Relaxed structures: P4/nmm LaSF(001) on P63/m LaBr3(10-11)

4 cells of LaSF(001) on 1 of LaBr3(10-11), with [010] along [1-210]; the film is strained by +2.1% and −1.3% in the plane and −0.4% along its normal. The learned potential PET-MAD placed the film on the substrate, for up to three pairs of terminations. DFT then relaxed up to 6 Å on each side of the interface, with the rest of the substrate held and the rest of the film rigid, and the same atoms of each slab alone.

The interface (30 Br, 24 F, 34 La and 24 S atoms), relaxed in r2SCAN+rVV10:
112
Lattice="7.973 0 0 3.9865 8.2501 0 0 0 53.76" pbc="T T F"
Br 10.121 4.457 7.355
Br 0.496 0.732 7.469
Br 6.814 5.677 8.035
La 4.009 6.221 8.874
La 7.998 3.104 9.322
Br 4.858 3.247 9.572
Br 6.678 0.307 10.37
Br 9.818 5.114 10.821
Br 2.068 1.53 11.049
Br 5.299 6.289 11.593
Br 7.13 3.329 12.316
La 3.988 3.618 12.521
La 7.973 0.472 13.141
Br 4.833 0.77 13.336
Br 10.698 6.058 14.097
Br 1.878 2.598 14.532
Br 6.095 7.286 14.9
Br 5.248 3.826 15.335
Br 7.126 0.864 16.095
La 3.986 1.163 16.29
La 3.986 6.251 16.92
Br 8.82 6.549 17.115
Br 2.725 3.587 17.876
Br 1.878 0.127 18.311
Br 6.095 4.815 18.679
Br 5.248 1.355 19.114
Br 11.113 6.643 19.874
La 7.973 6.941 20.069
La 4.001 3.773 20.717
Br 8.844 4.132 20.969
Br 2.661 1.097 21.656
Br 5.905 5.888 22.01
Br 6.149 2.316 22.38
Br 9.277 7.137 23.117
Br 3.2 4.234 23.637
La 7.937 4.517 23.966
La 3.871 1.202 24.443
Br 1.174 2.029 25.182
Br 6.242 6.828 25.215
Br 5.897 2.972 25.59
S 3.968 0.702 27.424
S 8.06 4.787 27.439
S 3.872 4.794 27.669
S 7.855 0.544 27.789
La 5.917 6.805 28.348
La 1.92 2.7 28.398
La 5.921 2.708 28.535
La 9.937 6.788 28.55
F 1.997 0.628 30.026
F 3.902 2.667 30.012
F 7.938 2.739 30.017
F 5.978 4.762 30.021
F 7.885 6.827 29.967
F 5.84 0.632 30.09
F 9.867 4.739 30.089
F 3.956 6.772 30.104
La 3.906 0.622 31.649
La 7.927 0.619 31.585
La 3.93 4.742 31.617
La 7.913 4.758 31.651
S 1.933 2.686 32.44
S 5.92 2.686 32.44
S 5.92 6.811 32.44
S 9.906 6.811 32.44
S 3.927 0.624 34.55
S 7.913 0.624 34.55
S 3.927 4.749 34.55
S 7.913 4.749 34.55
La 1.933 2.687 35.361
La 5.92 2.687 35.361
La 5.92 6.811 35.361
La 9.906 6.811 35.361
F 3.926 2.685 36.938
F 7.913 2.685 36.938
F 3.926 6.81 36.938
F 7.913 6.81 36.938
F 1.933 0.625 36.959
F 5.92 0.625 36.959
F 5.92 4.75 36.959
F 9.906 4.75 36.959
La 3.926 0.623 38.536
La 7.913 0.623 38.536
La 3.926 4.748 38.536
La 7.913 4.748 38.536
S 1.933 2.686 39.347
S 5.92 2.686 39.347
S 5.92 6.811 39.347
S 9.906 6.811 39.347
S 3.927 0.624 41.457
S 7.913 0.624 41.457
S 3.927 4.749 41.457
S 7.913 4.749 41.457
La 1.93 2.684 42.267
La 5.916 2.684 42.267
La 5.916 6.809 42.267
La 9.903 6.809 42.267
F 1.934 0.624 43.882
F 5.921 0.624 43.882
F 3.927 2.683 43.852
F 7.914 2.683 43.852
F 5.921 4.749 43.882
F 9.908 4.749 43.882
F 3.927 6.808 43.852
F 7.914 6.808 43.852
La 3.924 0.622 45.474
La 7.91 0.622 45.474
La 3.924 4.747 45.474
La 7.91 4.747 45.474
S 1.929 2.69 46.362
S 5.915 2.69 46.362
S 5.915 6.815 46.362
S 9.902 6.815 46.362

The strained slab of P4/nmm LaSF(001) alone (24 F, 24 La and 24 S atoms), relaxed in r2SCAN+rVV10:
72
Lattice="7.973 0 0 3.9865 8.2501 0 0 0 32" pbc="T T F"
S 3.921 0.611 6.614
S 7.907 0.611 6.614
S 3.921 4.736 6.614
S 7.907 4.736 6.614
La 1.928 2.673 7.504
La 5.914 2.673 7.504
La 5.914 6.798 7.504
La 9.901 6.798 7.504
F 1.928 0.61 9.109
F 5.914 0.61 9.109
F 3.921 2.672 9.074
F 7.908 2.672 9.074
F 5.914 4.735 9.109
F 9.901 4.735 9.109
F 3.921 6.798 9.074
F 7.908 6.798 9.074
La 3.921 0.611 10.676
La 7.907 0.611 10.676
La 3.921 4.736 10.676
La 7.907 4.736 10.676
S 1.927 2.673 11.492
S 5.914 2.673 11.492
S 5.914 6.798 11.492
S 9.9 6.798 11.492
S 3.921 0.612 13.602
S 7.907 0.612 13.602
S 3.921 4.737 13.602
S 7.907 4.737 13.602
La 1.927 2.674 14.413
La 5.914 2.674 14.413
La 5.914 6.799 14.413
La 9.9 6.799 14.413
F 1.927 0.612 16.011
F 5.914 0.612 16.011
F 3.921 2.672 15.99
F 7.907 2.672 15.99
F 5.914 4.737 16.011
F 9.9 4.737 16.011
F 3.921 6.798 15.99
F 7.907 6.798 15.99
La 3.921 0.611 17.588
La 7.907 0.611 17.588
La 3.921 4.736 17.588
La 7.907 4.736 17.588
S 1.927 2.673 18.399
S 5.914 2.673 18.399
S 5.914 6.798 18.399
S 9.9 6.798 18.399
S 3.921 0.612 20.509
S 7.907 0.612 20.509
S 3.921 4.737 20.509
S 7.907 4.737 20.509
La 1.924 2.672 21.319
La 5.911 2.672 21.319
La 5.911 6.797 21.319
La 9.897 6.797 21.319
F 1.929 0.612 22.933
F 5.915 0.612 22.933
F 3.922 2.67 22.903
F 7.908 2.67 22.903
F 5.915 4.737 22.933
F 9.902 4.737 22.933
F 3.922 6.795 22.903
F 7.908 6.795 22.903
La 3.918 0.61 24.526
La 7.905 0.61 24.526
La 3.918 4.735 24.526
La 7.905 4.735 24.526
S 1.923 2.678 25.413
S 5.91 2.678 25.413
S 5.91 6.803 25.413
S 9.896 6.803 25.413
